Relaxed surfaces of Ti2CN (R-3m)

Miller indices refer to the conventional cell with roughly a = 3.0 Å, c = 14.9 Å. A slab's termination, or an adsorbate's site, needn't be the most stable one. Unless it was free, the lattice is the bulk crystal's, which may come from another functional.

A (10-14) slab with N added as an adsorbate (C8N9Ti16), relaxed in RPBE with the first 16 atoms held:
33
Lattice="6.0976 0 0 0 6.1111 0 0 0 21.1895" pbc="T T F"
N 1.524 1.536 6.101
N 4.573 1.536 6.101
C 1.524 4.576 6.072
C 4.573 4.576 6.072
Ti 0 0.003 6.205
Ti 3.049 0.003 6.205
Ti 0 3.062 6.24
Ti 3.049 3.062 6.24
N 0 3.057 8.226
N 3.049 3.057 8.226
C 0 6.108 8.24
C 3.049 6.108 8.24
Ti 1.524 1.504 8.298
Ti 4.573 1.504 8.298
Ti 1.524 4.607 8.299
Ti 4.573 4.607 8.299
Ti 0.015 0.01 10.387
Ti 3.033 0.01 10.372
C 1.518 1.517 10.446
C 4.575 1.524 10.436
Ti 0.019 3.027 10.412
Ti 3.029 3.028 10.42
N 4.572 4.576 10.444
N 1.519 4.584 10.451
Ti 4.518 4.61 12.412
Ti 1.537 1.487 12.547
Ti 4.525 1.479 12.451
Ti 1.542 4.598 12.518
C 3.118 3.057 12.554
N 3.025 6.095 12.607
N 6.09 6.095 12.595
C 6.038 3.05 12.728
N 0.822 3.068 13.734
